Relaxed structures: Ge/In0.4375Ga0.5625As0.5P0.5 on Ge(110)

Each layer is strained to the substrate's lattice, and an alloy is one quasirandom cell.

Bulk In0.4375Ga0.5625As0.5P0.5, strained in its (110) plane (8 As, 9 Ga, 7 In and 8 P atoms), relaxed in r2SCAN+rVV10:
32
Lattice="7.9903 0 0 0 11.3 0 0 0 8.1876" pbc="T T T"
P 2.019 4.133 0.904
In 0.041 5.668 0.935
As 5.89 9.825 0.901
Ga 3.905 11.233 0.929
P 5.977 4.254 1.013
In 3.956 5.722 0.987
P 2.099 9.717 1.006
In 0.08 11.218 0.988
As 3.974 1.215 3.055
In 2.025 2.91 3.128
In 5.962 2.86 3.085
As 0.119 7.05 3.148
Ga 2.062 8.494 3.065
In 5.933 8.47 3.123
As 0.013 1.314 3.165
P 3.874 7.028 3.168
As 5.974 4.453 5.138
As 2.013 9.847 5.129
Ga 3.953 0.006 5.194
Ga 0.093 5.721 5.206
Ga 3.912 5.761 5.158
As 5.983 9.967 5.24
Ga 0.043 11.266 5.158
P 2.031 4.333 5.252
As 0.109 1.435 7.072
Ga 2.063 2.854 7.121
P 3.984 7.143 7.066
P 0.019 7.166 7.082
Ga 5.981 8.426 7.108
P 3.866 1.335 7.159
In 5.913 2.814 7.155
Ga 2.018 8.462 7.163

A superlattice of the two layers (16 As, 18 Ga, 64 Ge, 14 In and 16 P atoms), relaxed in r2SCAN:
128
Lattice="7.9903 0 0 0 11.3 0 0 0 32.3557" pbc="T T T"
Ge 3.974 0.045 0.918
Ge 2.011 4.293 0.917
Ge 1.998 9.899 0.931
Ge 5.988 9.924 0.922
Ge 0.015 0.018 0.993
Ge 5.989 4.371 1.019
Ge 0.023 5.734 0.961
Ge 3.979 5.751 0.972
Ge -0.001 1.531 2.933
Ge 3.996 1.529 2.903
Ge 0.007 7.197 2.939
Ge 1.999 2.947 2.952
Ge 5.992 2.954 2.991
Ge 3.99 7.198 2.953
Ge 2.002 8.607 2.995
Ge 5.989 8.609 2.974
Ge 3.998 0.128 4.927
Ge 7.986 0.132 4.945
Ge 3.996 5.758 4.936
Ge 7.988 5.763 4.932
Ge 1.997 4.347 4.96
Ge 5.992 4.343 4.995
Ge 1.996 10.024 4.98
Ge 5.994 10.012 4.969
Ge 3.994 1.531 6.943
Ge 7.989 1.537 6.947
Ge 0 7.184 6.931
Ge 3.992 7.183 6.93
Ge 1.998 2.946 6.966
Ge 5.99 2.945 6.993
Ge 1.997 8.601 6.972
Ge 5.99 8.596 6.958
Ge -0.001 0.117 8.937
Ge 0 5.775 8.933
Ge 3.991 5.78 8.933
Ge 3.992 0.119 8.952
Ge 1.998 4.363 8.963
Ge 5.989 4.369 8.979
Ge 1.995 10.002 8.985
Ge 5.992 10.005 8.957
Ge 3.994 1.544 10.949
Ge 7.988 1.539 10.922
Ge 3.994 7.187 10.929
Ge 7.986 7.17 10.939
Ge 1.993 2.95 10.967
Ge 5.994 2.954 10.977
Ge 1.991 8.59 10.995
Ge 5.995 8.594 10.955
Ge 7.989 0.142 12.917
Ge 0 5.769 12.945
Ge 3.993 5.769 12.913
Ge 5.991 10.035 12.935
Ge 3.993 0.137 12.951
Ge 2.004 4.362 12.974
Ge 5.983 4.351 12.993
Ge 1.996 10.037 12.987
Ge 0.01 1.507 14.925
Ge 2.019 2.873 14.934
Ge 0.007 7.189 14.926
Ge 3.992 7.152 14.905
Ge 5.977 8.542 14.863
Ge 3.974 1.414 15.037
Ge 5.963 2.852 14.953
Ge 2.019 8.568 14.961
P 5.982 4.091 16.931
As 5.907 9.785 16.946
P 2.003 4.062 16.95
In 0.012 5.591 16.952
In 3.976 5.626 16.994
P 2.096 9.694 17.047
In 0.079 11.225 16.969
Ga 3.925 11.199 16.989
As 3.974 1.106 19.135
In 5.968 2.73 19.055
In 5.943 8.332 19.123
Ga 2.063 8.361 19.061
As 0.017 1.194 19.219
In 2.02 2.789 19.157
As 0.121 6.915 19.192
P 3.881 6.896 19.196
As 5.976 4.338 21.107
As 2.015 9.712 21.135
Ga 3.915 5.649 21.195
As 5.981 9.835 21.246
Ga 0.045 11.13 21.198
Ga 3.951 11.176 21.244
P 2.034 4.22 21.274
Ga 0.094 5.602 21.25
As 0.114 1.309 23.104
Ga 2.064 2.735 23.135
In 5.919 2.692 23.124
P 0.016 7.04 23.122
P 3.986 7.019 23.106
Ga 5.982 8.303 23.121
P 3.867 1.218 23.189
Ga 2.016 8.335 23.171
P 2.017 4.017 25.101
As 5.89 9.709 25.098
Ga 3.904 11.112 25.13
P 5.976 4.12 25.181
In 0.033 5.545 25.166
In 3.962 5.595 25.213
P 2.094 9.605 25.187
In 0.074 11.11 25.222
Ga 2.066 8.38 27.23
As 3.971 1.087 27.252
In 5.957 2.731 27.256
In 2.028 2.79 27.313
In 5.933 8.355 27.317
As 0.015 1.194 27.412
As 0.12 6.946 27.367
P 3.873 6.916 27.389
As 5.974 4.352 29.281
As 2.016 9.701 29.298
P 2.025 4.226 29.42
Ga 0.087 5.604 29.418
Ga 3.915 5.657 29.393
Ga 0.042 11.115 29.393
Ga 3.953 11.171 29.382
As 5.978 9.82 29.454
As 0.104 1.329 31.297
P 3.891 1.312 31.272
Ga 2.054 2.811 31.328
In 5.942 2.789 31.347
P 0.01 7.022 31.337
P 3.987 7.036 31.341
Ga 1.997 8.377 31.366
Ga 5.995 8.361 31.4
